Relaxed point defects in K3TaNb2O9 (Cmm2)

Each is one defect in a periodic cell, named by the atoms that it adds and removes. Nearby atoms may have rearranged, and its site needn't be the most stable one. Unless it was free, the lattice is the bulk crystal's, which may come from another functional.

One O vacancy (K12Nb8O35Ta4, charge +2), loosely relaxed in r2SCAN:
59
Lattice="-8.4446 -2.8149 4.063 8.4446 -2.8149 4.063 0 5.6297 8.1261" pbc="T T T"
Ta 0.025 -0.021 2.033
K 0.014 -2.792 4.04
O -2.902 -2.714 4.035
K -2.783 0.045 4.005
O 0.011 -0.001 3.979
K -0.008 2.796 4.044
K 2.805 -0.022 4.063
O -4.27 -4.109 6.008
O -6.934 -1.46 6.006
O 4.219 -1.412 6.027
O 7.092 -1.392 5.985
O -1.51 -1.346 6.013
O -4.178 1.299 6.004
O -1.385 1.424 6.031
O 1.4 1.379 6.024
Nb -2.657 -2.968 6.101
Nb 2.789 -2.792 6.139
O 1.363 -1.428 6.078
Ta -0.02 0.024 6.108
Nb 5.67 -0.019 6.129
Nb -5.787 0.157 6.097
O -2.876 -2.744 7.983
O -5.555 -0.085 7.973
O 5.641 -0.006 8.024
O -2.823 2.817 8.05
O 2.818 2.802 8.029
O 2.885 -2.895 8.094
K -0.004 -2.819 8.095
K -2.817 0.022 8.122
O -0.022 0.01 8.059
K 2.823 0.017 8.097
K 0.003 2.809 8.106
O -7.025 1.381 10.03
O -4.207 -1.417 10.091
O -1.4 -1.38 10.084
O 1.36 -1.367 10.102
O -4.223 1.416 10.095
O -1.432 1.447 10.131
O 1.394 1.406 10.096
O 4.22 1.407 10.084
O 7.043 1.412 10.087
O -1.407 4.25 10.101
O 1.388 4.206 10.088
Nb -5.58 -0.061 10.197
Nb 5.647 0.008 10.209
Ta -0.097 0.096 10.173
Nb 2.801 2.81 10.206
Nb -2.868 2.873 10.207
O -0.019 0.015 12.109
K -5.646 2.776 12.14
O 2.816 2.821 12.114
K -2.829 -0.026 12.17
K 2.824 0.016 12.174
K 5.638 2.803 12.178
O 4.207 1.421 14.123
Ta 0.097 -0.092 14.222
O -1.363 1.373 14.161
O 1.403 1.388 14.157
O 0.028 -0.032 16.157

One K vacancy (K11Nb8O36Ta4, charge -1), loosely relaxed in r2SCAN:
59
Lattice="-8.4446 -2.8149 4.063 8.4446 -2.8149 4.063 0 5.6297 8.1261" pbc="T T T"
Ta 0.014 -0.004 2.021
K -2.814 -0.008 4.036
O 0.001 -0.002 3.967
K 2.814 -0.003 4.038
O -7.063 -1.406 6.034
O -4.203 -1.399 6.038
O -1.392 -1.401 6.018
O 1.407 -1.398 6.021
O 4.22 -1.404 6.014
O 7.046 -1.414 6.015
O -1.394 1.398 6.016
O 1.402 1.406 6.016
Nb -2.826 -2.814 6.105
Nb -5.642 -0.03 6.113
Ta 0.015 -0.002 6.079
Nb 5.622 -0.005 6.115
Nb 2.802 -2.863 6.153
O -2.803 -2.819 8.031
O 2.813 -2.794 8.042
O -5.633 -0.005 8.027
O 0.003 0 8.024
O 5.639 -0.004 8.032
O -2.804 2.811 8.034
O 2.812 2.787 8.042
K 0.001 -2.818 8.096
K -2.812 -0.005 8.098
K 2.818 -0.004 8.097
K 0.003 2.817 8.098
O -4.223 -1.397 10.077
O -1.397 -1.394 10.075
O 1.403 -1.399 10.08
O 4.223 -1.408 10.076
O -7.058 1.407 10.057
O -4.206 1.401 10.053
O -1.396 1.403 10.082
O 1.399 1.4 10.076
O 4.223 1.406 10.079
O 7.052 1.421 10.08
O -1.403 4.234 10.078
O 1.382 4.22 10.098
Nb -5.643 0.039 10.212
Ta 0.004 0.001 10.159
Nb 5.633 -0.002 10.188
Nb -2.823 2.813 10.214
Nb 2.808 2.843 10.177
O 0.002 -0.001 12.095
O -2.777 2.812 12.107
O 2.811 2.813 12.093
K -0.005 -2.818 12.155
K -2.819 0 12.165
K 2.816 -0.004 12.162
K 0.008 2.819 12.156
K 5.623 2.812 12.161
O -1.389 1.395 14.145
O 1.385 1.416 14.12
O 4.241 1.425 14.117
O -4.206 1.393 14.16
Ta 0.012 -0.001 14.253
O -0.023 -0.002 16.176

One Ta vacancy (K12Nb8O36Ta3, charge -5), loosely relaxed in r2SCAN:
59
Lattice="-8.4446 -2.8149 4.063 8.4446 -2.8149 4.063 0 5.6297 8.1261" pbc="T T T"
K -0.001 2.667 3.947
K -0.002 -2.663 3.954
K -2.686 0.006 3.978
K 2.683 0.006 3.978
K -5.759 -2.823 4.103
K 5.757 -2.822 4.103
O -0.002 -0.004 4.234
O -4.169 -1.387 6.021
O 4.166 -1.387 6.019
O -6.952 -1.344 6.005
O 6.95 -1.344 6.008
Nb -2.796 -2.818 6.112
Nb 2.793 -2.818 6.113
O -1.399 -1.418 6.141
O 1.396 -1.418 6.142
Nb -5.687 -0.067 6.113
Nb 5.684 -0.068 6.112
Ta -0.001 0.028 6.053
O -1.399 1.422 6.137
O 1.396 1.421 6.136
O -2.853 -2.832 8.049
O 2.852 -2.831 8.048
O -5.611 0.001 8.06
K -2.828 0.003 8.111
O -0.002 0.012 8.141
K 2.825 0.003 8.111
O 5.609 0.001 8.059
O -2.845 2.826 8.071
O 2.843 2.826 8.071
K -0.002 -2.963 8.169
K -0.001 2.965 8.181
O -4.274 -1.389 10.047
O 4.271 -1.389 10.045
O -7.048 1.402 9.996
O 7.045 1.402 9.995
O -1.422 -1.38 10.086
O 1.42 -1.38 10.087
Ta -0.002 -0.003 10.101
O -4.269 1.394 10.09
O -1.422 1.385 10.11
O 1.419 1.385 10.108
O 4.265 1.394 10.09
O -1.501 4.161 10.098
O 1.498 4.161 10.097
Nb -5.597 0.001 10.185
Nb 5.594 0.001 10.184
Nb -2.76 2.878 10.194
Nb 2.757 2.878 10.195
O -0.001 0.002 12.04
K -2.823 -0.007 12.146
K 2.82 -0.007 12.146
O -2.858 2.818 12.155
O 2.855 2.818 12.155
Ta -0.001 -0.029 14.137
O -1.395 1.426 14.065
O 1.393 1.427 14.064
O -4.172 1.387 14.178
O 4.169 1.387 14.178
O -0.001 0.005 15.946

One Nb vacancy (K12Nb7O36Ta4, charge -5), loosely relaxed in r2SCAN:
59
Lattice="-8.4446 -2.8149 4.063 8.4446 -2.8149 4.063 0 5.6297 8.1261" pbc="T T T"
Ta -0.008 -0.013 2.058
K 5.627 -2.683 3.944
O 0.036 -0.004 3.985
K 2.925 0.001 3.975
K -5.509 -2.825 4.099
K -0.134 -2.823 4.136
K -2.813 -0.135 4.118
O -7.104 -1.402 6.015
O -4.32 -1.35 6.002
O 1.452 -1.374 6.02
O -1.315 -1.323 6.012
Nb 5.641 0.019 6.011
O -1.357 1.421 6.03
O 1.44 1.416 5.977
Nb 2.825 -2.826 6.112
O 4.22 -1.42 6.123
O 7.046 -1.428 6.103
Nb -5.59 -0.073 6.113
Ta -0.035 -0.062 6.123
K -0.134 -2.811 8.021
O 2.757 -2.826 8.044
K -2.821 -0.128 7.998
O -2.803 2.82 7.987
O -5.661 -0.004 8.059
O 0.027 0.007 8.062
K 2.823 -0.001 8.115
O 5.634 0.013 8.145
K 0.002 2.807 8.092
O 2.774 2.818 8.062
O -2.836 -2.81 8.264
O 1.358 -1.386 10.048
O -4.225 1.394 10.007
O -1.392 1.383 10.021
O -1.406 4.266 10.019
O 4.202 -1.397 10.092
Nb 5.647 -0.01 10.094
O -6.998 1.398 10.077
O 1.354 1.384 10.082
O 4.207 1.399 10.118
O 7.086 1.394 10.11
Nb -2.802 2.781 10.114
O 1.342 4.212 10.108
O 4.102 4.16 10.093
O -4.22 -1.384 10.184
O -1.402 -1.375 10.166
Nb -5.668 -0.008 10.182
Ta 0.04 -0.004 10.192
Nb 2.853 2.866 10.198
O -2.821 2.826 11.918
O 0.038 -0.002 12.126
K 2.829 -0.009 12.145
K 0.002 -2.812 12.166
O -8.394 2.808 12.152
O 2.757 2.819 12.156
K -2.811 0.138 12.262
O 4.225 1.44 14.079
O -1.3 1.314 14.159
O 1.449 1.376 14.171
Ta -0.03 0.044 14.268

One interstitial O atom (K12Nb8O37Ta4, charge -2), loosely relaxed in r2SCAN:
61
Lattice="-8.4446 -2.8149 4.063 8.4446 -2.8149 4.063 0 5.6297 8.1261" pbc="T T T"
Ta 0.032 -0.009 2.093
K -2.864 -0.03 4.006
O -0.034 -0.01 4.014
K 2.812 -0.017 4.005
K -0.097 2.721 4.229
Nb 2.84 -2.862 5.974
Nb -2.963 -2.785 5.965
O -6.955 -1.589 6.05
O -4.259 -1.421 6.048
O -1.419 -1.406 6.048
O 1.377 -1.405 6.01
O 7.035 -1.415 6.049
Nb 5.678 0.005 5.964
O 4.208 -4.209 6.115
O 4.206 -1.415 6.062
O -4.087 1.271 6.077
O -1.377 1.386 6.117
O 1.375 1.387 6.062
Ta -0.017 -0.066 6.16
K -0.11 -2.933 7.88
K 2.899 0.042 7.873
O -2.825 -2.842 8.087
O 2.704 -2.743 8.127
O 0.037 -0.091 8.097
K -2.861 -0.033 8.064
O 5.615 -0.02 8.111
O -5.714 0.052 8.08
O -2.824 2.808 8.118
K -0.024 2.789 8.085
O 2.804 2.794 8.099
Nb 2.528 -2.615 10.043
Nb -5.66 -0.012 10.022
Nb 2.734 2.725 10.032
O 0.57 -2.204 10.123
O -4.292 -1.421 10.07
O -1.597 -1.292 10.109
O 2.137 -0.663 10.114
Nb 5.569 -0.093 10.061
O -4.227 1.387 10.141
O -1.382 1.356 10.116
O 4.179 1.365 10.145
O 7.023 1.398 10.121
O 1.255 1.53 10.111
Nb -2.701 2.703 10.068
O -1.406 4.211 10.12
O 1.369 4.205 10.115
O 4.194 4.205 10.128
Ta 0.194 -0.258 10.202
O -7.062 1.404 10.16
O 0.064 -0.11 12.107
K -2.821 -0.027 12.15
K -5.652 2.812 12.139
O -2.828 2.802 12.147
K 5.602 2.782 12.139
O 8.4 2.799 12.128
K -0.024 2.752 12.17
O 2.804 2.802 12.166
K 2.886 0.039 12.338
O -1.424 1.357 14.121
O 1.38 1.388 14.179
Ta -0.068 -0.03 14.268

One interstitial O atom (K12Nb8O37Ta4, charge -1, atomic moments summing to 0.9 μB), loosely relaxed in r2SCAN:
61
Lattice="-8.4446 -2.8149 4.063 8.4446 -2.8149 4.063 0 5.6297 8.1261" pbc="T T T"
Ta 0.021 -0.022 2.099
K -2.849 -0.028 4.004
O -0.026 -0.012 4.016
K 2.813 -0.027 4.008
K -0.086 2.732 4.204
Nb 2.829 -2.866 5.957
Nb -2.926 -2.812 5.96
O -6.949 -1.581 6.048
O -1.422 -1.408 6.049
O 1.385 -1.41 6.028
Nb 5.66 -0.004 5.959
Nb -5.797 0.077 5.968
O 4.157 1.391 6.02
O 4.209 -4.22 6.107
O -4.265 -1.417 6.056
O 4.222 -1.423 6.064
O 7.073 -1.38 6.051
O -4.096 1.274 6.075
O -1.378 1.391 6.105
O 1.376 1.386 6.06
Ta -0.017 -0.062 6.163
K -0.09 -2.921 7.906
K 2.888 0.028 7.895
O -2.824 -2.837 8.092
O 2.733 -2.769 8.129
O 0.021 -0.071 8.096
O -5.702 0.039 8.083
K -2.86 -0.031 8.064
O 5.616 -0.015 8.11
O -2.825 2.807 8.12
K -0.028 2.797 8.084
O 2.794 2.795 8.1
Nb 5.583 -0.085 10.047
Nb -5.662 -0.022 10.02
Nb 2.741 2.735 10.023
O 0.672 -2.102 10.122
O -1.581 -1.29 10.113
O 2.045 -0.761 10.11
O 4.151 1.342 10.144
O -7.072 1.403 10.142
O -4.23 1.388 10.142
O -1.387 1.364 10.116
O 7.01 1.406 10.122
O 1.258 1.515 10.117
Nb -2.743 2.724 10.054
O -1.412 4.221 10.122
O 1.369 4.203 10.117
O 4.195 4.199 10.128
Ta 0.088 -0.154 10.215
O 0.032 -0.08 12.116
K -5.648 2.795 12.132
K 5.6 2.783 12.136
O 8.404 2.8 12.135
K -2.841 -0.029 12.151
O -2.83 2.804 12.155
K -0.026 2.767 12.172
O 2.802 2.802 12.167
K 2.87 0.026 12.309
O -1.43 1.371 14.136
O 1.378 1.387 14.178
Ta -0.059 -0.032 14.282

One interstitial K atom (K13Nb8O36Ta4, charge +1), loosely relaxed in r2SCAN:
61
Lattice="-8.4446 -2.8149 4.063 8.4446 -2.8149 4.063 0 5.6297 8.1261" pbc="T T T"
Ta -0.013 0.016 1.984
O -0.045 0.001 3.923
K 2.815 0.002 3.904
K -2.845 0.023 4.005
O 1.272 -1.48 5.845
O 4.319 -1.496 5.833
O 1.285 1.479 5.85
O -7.032 -1.439 5.969
O -4.26 -1.444 5.961
O -1.459 -1.356 5.984
O 7.081 -1.382 5.982
Ta -0.035 -0.004 6.003
O -1.41 1.401 5.988
Nb 2.826 -2.876 6.068
Nb -2.79 -2.811 6.094
Nb -5.621 -0.057 6.141
Nb 5.668 0.009 6.072
O -4.125 1.304 6.17
K 2.803 -0.003 6.855
O -2.782 -2.818 7.979
O 2.809 -2.643 7.985
O -5.651 -0.031 8.029
O 0.111 -0.004 8.006
O 5.486 -0.006 7.995
O 2.813 2.628 7.996
K 0.03 -2.795 8.058
K -2.776 -0.001 8.069
O -2.754 2.806 8.06
K 0.044 2.791 8.078
K 2.858 0.014 9.214
O -4.125 -1.326 9.902
O -1.403 4.229 10.05
O 1.41 4.254 10.033
O -1.4 -1.403 10.059
Nb -5.633 0.067 10.133
O -7.017 1.443 10.086
O -4.252 1.431 10.073
O -1.445 1.365 10.072
O 7.097 1.376 10.057
O 1.308 -1.48 10.204
Ta -0.029 -0.007 10.158
Nb 5.7 0.007 10.232
O 1.296 1.485 10.2
O 4.341 1.514 10.231
Nb -2.767 2.813 10.181
Nb 2.809 2.887 10.194
K -0.035 -2.808 12.123
K -2.841 -0.023 12.148
O -0.043 -0.007 12.112
K -5.629 2.818 12.131
O -2.804 2.816 12.077
K -0.025 2.808 12.127
O 2.796 2.84 12.081
K 5.661 2.816 12.139
K 2.814 0.004 12.226
O -4.247 1.436 14.082
O -1.403 1.395 14.114
O 1.41 1.384 14.134
O 4.196 1.386 14.133
Ta -0.014 0.011 14.189
O -0.013 -0.001 16.135

One interstitial Ta atom (K12Nb8O36Ta5, charge +5), loosely relaxed in r2SCAN:
61
Lattice="-8.4446 -2.8149 4.063 8.4446 -2.8149 4.063 0 5.6297 8.1261" pbc="T T T"
Ta 0.063 -0.083 2.035
K 2.77 -0.095 3.685
O 0.062 -0.098 3.942
O -2.81 -2.743 4.01
K -2.802 0.073 4.042
K 0.02 -2.806 4.077
K -0.018 2.788 4.058
O 4.105 -1.273 5.825
O 1.52 1.299 5.832
Nb 5.881 -0.043 5.888
O 4.245 -4.159 6.04
Nb -2.82 -2.839 6.041
O -7.015 -1.446 6.001
O -1.333 -1.418 6.024
O -1.354 1.448 5.961
O 1.377 -4.143 6.058
O -4.21 -1.406 6.093
O 7.096 -1.427 6.119
Nb -5.648 -0.09 6.104
Ta -0.085 0.015 6.137
O -4.143 1.364 6.132
Nb 2.825 -2.919 6.174
O 1.674 -1.125 6.232
Ta 3.111 0.32 6.55
O 4.926 0.138 7.64
O 2.952 2.118 7.672
O -2.713 -2.909 7.998
O -5.706 0.105 8.043
O 0.006 0.054 8.037
K 0.066 -2.782 8.075
O 2.868 -2.76 8.102
K -2.768 0.019 8.077
O -2.781 2.808 8.106
K 0.065 2.783 8.085
K 2.673 -0.172 8.937
O -4.318 -1.49 9.474
O 1.439 4.184 9.928
Nb -5.659 0.272 9.983
O -1.473 -1.343 10.132
O -1.43 1.407 10.14
O 7.018 1.408 10.055
O -1.388 4.229 10.071
O 1.239 -1.495 10.231
O -4.222 1.447 10.156
O 1.344 1.434 10.182
O 4.228 1.396 10.18
O -7.07 1.461 10.194
Nb -2.694 2.841 10.244
Ta -0.004 0.009 10.278
Nb 5.613 -0.014 10.336
Nb 2.824 2.78 10.278
O 2.769 2.852 12.115
K -2.867 -0.052 12.156
O -0.015 0.013 12.178
K 2.793 0.064 12.224
K -5.631 2.832 12.157
K 5.615 2.801 12.176
O -4.228 1.384 14.054
O -1.42 1.41 14.109
Ta -0.13 0.023 14.264
O -0.062 0.041 16.184

One interstitial Nb atom (K12Nb9O36Ta4, charge +5), loosely relaxed in r2SCAN:
61
Lattice="-8.4446 -2.8149 4.063 8.4446 -2.8149 4.063 0 5.6297 8.1261" pbc="T T T"
Ta 0.064 -0.08 2.035
K 2.771 -0.092 3.69
O 0.058 -0.092 3.94
O -2.808 -2.749 4.009
K -2.806 0.071 4.039
K 0.021 -2.802 4.078
K -0.017 2.79 4.058
O 4.114 -1.287 5.83
O 1.512 1.307 5.833
Nb 5.881 -0.039 5.904
O 4.245 -4.165 6.038
Nb -2.826 -2.837 6.05
O -7.015 -1.446 5.999
O -1.342 -1.417 6.023
O -1.358 1.447 5.956
O 1.376 -4.151 6.057
O -4.212 -1.406 6.085
O 7.099 -1.424 6.112
Nb -5.65 -0.085 6.114
Ta -0.094 0.013 6.133
O -4.147 1.362 6.135
Nb 2.819 -2.928 6.174
O 1.653 -1.147 6.188
Nb 3.099 0.304 6.539
O 4.966 0.126 7.661
O 2.942 2.154 7.691
O -2.728 -2.905 8.002
O -5.701 0.087 8.049
O 0.017 0.05 8.026
K 0.063 -2.78 8.076
O 2.862 -2.753 8.095
K -2.768 0.022 8.079
O -2.779 2.807 8.101
K 0.062 2.782 8.085
K 2.681 -0.164 8.938
O -4.307 -1.482 9.49
O 1.438 4.185 9.93
Nb -5.658 0.274 9.999
O -1.465 -1.342 10.124
O -1.428 1.405 10.133
O 7.019 1.406 10.055
O -1.388 4.23 10.071
O 1.248 -1.492 10.234
O -4.219 1.447 10.151
O 1.344 1.435 10.181
O 4.231 1.398 10.178
O -7.069 1.462 10.191
Nb -2.693 2.844 10.245
Ta -0.001 0.015 10.282
Nb 5.611 -0.013 10.331
Nb 2.825 2.783 10.272
O 2.774 2.848 12.11
K -2.866 -0.05 12.154
O -0.017 0.013 12.177
K 2.795 0.059 12.223
K -5.629 2.834 12.16
K 5.615 2.801 12.178
O -4.23 1.385 14.054
O -1.42 1.41 14.115
Ta -0.133 0.023 14.267
O -0.06 0.039 16.185

O in place of one K atom (K11Nb8O37Ta4, charge +1), loosely relaxed in r2SCAN:
60
Lattice="-8.4446 -2.8149 4.063 8.4446 -2.8149 4.063 0 5.6297 8.1261" pbc="T T T"
Ta -0.005 0.024 1.828
O 0.001 -0.024 3.886
K -2.852 -0.032 3.996
K 2.848 -0.032 3.998
Ta -0.003 -0.019 5.736
O -7.032 -1.463 6.012
O -4.199 -1.451 6.016
O 4.201 -1.451 6.016
O 7.033 -1.464 6.01
O -1.392 -1.407 5.973
O 1.392 -1.407 5.976
O -4.2 1.355 6.011
O -1.376 1.35 6.01
O 1.376 1.35 6.013
O 4.201 1.353 6.015
Nb -5.614 -0.067 6.106
Nb 5.602 -0.067 6.104
Nb -2.729 -2.835 6.17
Nb 2.721 -2.839 6.17
O -0.004 0.06 7.928
O -5.62 -0.067 8.041
O 5.627 -0.062 8.039
O -2.797 2.762 8.035
O 2.798 2.763 8.035
O 0.002 5.566 8.041
O -2.803 -2.829 8.058
O 2.804 -2.83 8.058
K -2.813 -0.03 8.099
K 2.81 -0.03 8.1
K -0.002 2.772 8.067
O -0.004 -1.153 8.541
O -1.385 1.34 10.079
O 1.387 1.341 10.077
O -7.053 1.382 10.083
O -4.217 1.365 10.076
O 4.218 1.365 10.075
O 7.054 1.383 10.083
O -1.391 4.202 10.052
O 1.392 4.201 10.052
O -1.468 -1.4 10.245
Nb -5.622 -0.013 10.193
Nb 5.614 -0.016 10.193
Nb -2.819 2.836 10.197
Nb 2.815 2.839 10.198
O 1.474 -1.4 10.254
Ta 0.002 0.017 10.297
K -0.003 -2.837 12.122
O -2.785 2.775 12.089
K -0.001 2.795 12.129
O 2.787 2.776 12.089
K -2.862 -0.025 12.184
O 0 -0.032 12.165
K 2.86 -0.025 12.186
K -5.597 2.786 12.151
K 5.593 2.785 12.15
O -1.4 1.349 14.132
O 1.401 1.349 14.131
O -4.214 1.383 14.145
O 4.214 1.383 14.146
Ta -0.006 -0.024 14.224

O in place of one K atom (K11Nb8O37Ta4, charge -1), loosely relaxed in r2SCAN:
60
Lattice="-8.4446 -2.8149 4.063 8.4446 -2.8149 4.063 0 5.6297 8.1261" pbc="T T T"
O -1.4 -1.376 1.993
Ta 0.016 -0.016 2
K 0.014 -2.79 4.049
O 0.024 0.015 3.98
K 5.596 -2.799 4.068
K -2.815 -0.002 4.052
K 2.816 -0.001 4.051
O -7.061 -1.383 6.05
O -4.182 -1.377 6.014
O -1.375 -1.387 6.038
O 1.428 -1.352 6.033
O 4.221 -1.365 6.04
O -1.397 1.403 6.017
Nb -2.842 -2.793 6.129
O 7.033 -1.373 6.103
Nb -5.654 -0.033 6.149
Ta 0.015 -0.002 6.098
Nb 5.644 -0.031 6.141
O 1.378 1.49 6.061
Nb 2.801 -2.863 6.164
O -5.564 -0.054 8.02
O 0.012 0.018 8.039
O -0.184 -5.464 8.135
O -2.803 -2.789 8.06
K -0.002 -2.769 8.127
O 2.809 -2.776 8.05
K -2.801 0.007 8.114
K 2.821 -0.027 8.13
K 8.401 -0.035 8.077
O 5.627 0.059 8.064
O 2.94 2.65 8.12
O -2.779 2.823 8.06
K -0.035 2.769 8.161
O -6.946 1.432 9.537
O -4.238 -1.363 10.072
O -1.408 -1.362 10.093
O 1.401 -1.378 10.139
O 4.233 -1.377 10.092
O -4.209 1.42 10.09
O -1.4 1.43 10.084
O 1.413 1.414 10.107
O 7.15 1.406 10.128
O 1.393 4.237 10.056
Ta -0.001 0.008 10.205
Nb 5.633 -0.014 10.209
O 4.286 1.441 10.154
Nb -2.828 2.806 10.24
Nb 2.82 2.842 10.177
Nb -5.587 -0.014 10.278
O -6.925 1.685 11.002
O -0.058 0.077 12.113
K 2.898 0.09 12.106
O -2.755 2.819 12.134
O 2.815 2.852 12.104
K -2.788 0.008 12.21
O 1.376 1.454 14.113
O 4.246 1.45 14.136
O -4.201 1.427 14.179
O -1.385 1.408 14.196
Ta -0.016 0.035 14.298

O in place of one K atom (K11Nb8O37Ta4, charge -3), loosely relaxed in r2SCAN:
60
Lattice="-8.4446 -2.8149 4.063 8.4446 -2.8149 4.063 0 5.6297 8.1261" pbc="T T T"
Ta -0.049 0.06 1.98
O 0.014 0.019 4.006
K 0.036 -2.802 4.058
K 5.618 -2.792 4.054
O 8.27 -2.703 4.09
K -2.818 0.01 4.05
K 2.808 0.023 4.054
O -4.163 -1.377 5.995
O -1.368 -1.389 6.043
O 4.223 -1.376 6.047
O 1.42 -1.349 6.034
O -1.41 1.392 6.031
O -4.213 -4.188 6.083
Nb -2.713 -2.887 6.128
Nb 2.825 -2.842 6.103
O -7.055 -1.4 6.053
O 7.008 -1.405 6.087
Nb -5.574 -0.081 6.131
Ta 0.018 0.03 6.093
Nb 5.526 0.11 6.124
O 1.364 1.531 6.084
O 2.811 -2.764 8.032
O -5.513 -0.084 8.012
K 8.322 -0.098 7.994
O 0.01 0.017 8.037
O -2.807 -2.78 8.07
K 0.028 -2.802 8.115
K -2.809 0.01 8.115
K 2.802 -0.002 8.117
O 5.626 0.064 8.081
O -2.782 2.82 8.074
O 2.942 2.649 8.162
K -0.08 2.741 8.214
O -7.068 1.415 9.142
O -4.241 -1.36 10.118
O -1.397 -1.385 10.088
O 1.402 -1.383 10.14
O 4.239 -1.361 10.089
O -4.24 1.422 10.064
O -1.43 1.406 10.081
O 1.408 1.414 10.126
Nb 2.785 2.915 10.083
O -1.407 4.226 10.147
O 1.37 4.225 10.125
Ta 0.035 -0.017 10.231
Nb 5.635 0.035 10.193
Nb -5.85 0.303 10.238
O 7.191 1.378 10.157
O 4.318 1.461 10.169
Nb -2.809 2.8 10.229
O -6.815 1.641 11.35
K 2.929 0.126 12.047
O -0.102 0.119 12.091
O -2.763 2.787 12.138
O 2.821 2.84 12.15
K -2.797 0.015 12.203
O 1.383 1.41 14.139
O -1.375 1.394 14.209
O 4.253 1.438 14.156
Ta 0.275 -0.195 14.329

O in place of one K atom (K11Nb8O37Ta4, charge -2, atomic moments summing to 0.9 μB), loosely relaxed in r2SCAN:
60
Lattice="-8.4446 -2.8149 4.063 8.4446 -2.8149 4.063 0 5.6297 8.1261" pbc="T T T"
Ta -0.036 0.046 2.021
O 0.016 0.016 3.99
K 2.813 0.009 4.049
K 0.034 -2.797 4.052
K 5.609 -2.795 4.058
K -2.822 0.007 4.052
O -7.059 -1.391 6.047
O -4.172 -1.381 6.011
O -1.372 -1.383 6.037
O 4.22 -1.377 6.042
O 1.421 -1.347 6.031
O -1.396 1.401 6.025
O -4.206 -4.195 6.062
Nb -2.742 -2.871 6.123
Nb 2.815 -2.85 6.126
O 7.013 -1.387 6.089
Nb -5.592 -0.084 6.134
Ta 0.013 0.011 6.124
Nb 5.557 0.076 6.128
O 1.372 1.511 6.072
O 2.81 -2.763 8.043
O -5.545 -0.081 8.034
K 8.355 -0.066 8.028
O -0.18 -5.483 8.123
O -2.802 -2.787 8.059
K 0.018 -2.791 8.128
K -2.811 0.004 8.117
O 0.012 0.014 8.055
K 2.812 -0.011 8.125
O 5.625 0.057 8.073
O 2.948 2.639 8.134
O -2.782 2.817 8.065
K -0.069 2.752 8.191
O -7.025 1.437 9.307
O -4.24 -1.364 10.102
O -1.397 -1.375 10.091
O 4.234 -1.374 10.099
O -4.217 1.411 10.066
O -1.413 1.416 10.085
O 1.405 1.416 10.113
O 7.17 1.391 10.144
Nb 2.789 2.895 10.111
O -1.407 4.24 10.125
O 1.376 4.239 10.06
O 1.403 -1.383 10.152
Ta 0.031 -0.015 10.241
Nb 5.624 0.018 10.199
Nb -5.739 0.17 10.246
O 4.3 1.452 10.16
Nb -2.806 2.801 10.226
O -6.818 1.649 11.235
O -0.088 0.097 12.117
K 2.917 0.117 12.073
O -2.76 2.808 12.129
O 2.813 2.85 12.115
K -2.795 0.011 12.199
O 1.373 1.439 14.135
O 4.24 1.44 14.143
O -1.376 1.396 14.186
Ta 0.149 -0.092 14.338

O in place of one K atom (K11Nb8O37Ta4, charge +2, atomic moments summing to 0.9 μB), loosely relaxed in r2SCAN:
60
Lattice="-8.4446 -2.8149 4.063 8.4446 -2.8149 4.063 0 5.6297 8.1261" pbc="T T T"
Ta -0.151 -0.154 2.204
O 0.014 0.025 4.031
O -8.032 -2.77 4.082
K 5.632 -2.788 4.052
K -2.848 0.002 4.062
K 2.851 -0.013 4.056
O -6.799 -2.164 4.361
O -6.911 -1.667 5.65
O -4.188 -1.393 6.001
O -1.376 -1.403 6.017
O 1.42 -1.389 6.024
O 4.28 -1.429 6.013
O 7.17 -1.431 5.993
O -1.38 1.399 6.046
O 1.394 1.391 6.038
Nb -2.862 -2.814 6.126
Ta -0.015 -0.019 6.097
Nb -5.506 0.132 6.104
Nb 5.635 0.051 6.143
Nb 2.845 -2.8 6.152
O -2.788 -2.818 8.03
K -0.032 -2.789 8.046
O 2.834 -2.759 8.042
O -5.703 -0.104 7.965
O 0.017 -0.007 8.049
O 5.706 -0.004 8.046
O -2.785 2.809 8.048
O 2.784 2.8 8.041
K -2.827 -0.01 8.101
K 2.865 0.024 8.098
K 0.02 2.831 8.123
Ta -0.002 0.024 10.009
O -4.213 1.344 10.015
O -7.038 1.412 10.028
O 1.371 -1.48 10.065
O -4.213 -1.431 10.094
O -1.381 -1.399 10.072
O 4.252 -1.374 10.108
O 1.438 1.343 10.095
O -1.375 1.385 10.079
O 4.273 1.417 10.078
O -1.443 4.21 10.052
Nb -5.708 0.003 10.237
Nb 5.734 0.104 10.239
O 7.141 1.455 10.218
Nb -2.94 2.737 10.246
Nb 2.814 2.846 10.212
O 1.343 4.181 10.189
K 0.008 -2.811 12.131
O -0.004 -0.013 12.082
K 2.864 0.018 12.137
O -2.751 2.765 12.112
O 2.84 2.797 12.101
K -2.845 0 12.156
K 0 2.784 12.162
Ta 0.065 0.056 13.931
O 1.409 1.422 14.085
O -4.212 1.396 14.152
O -1.35 1.36 14.208
O 4.232 1.39 14.153
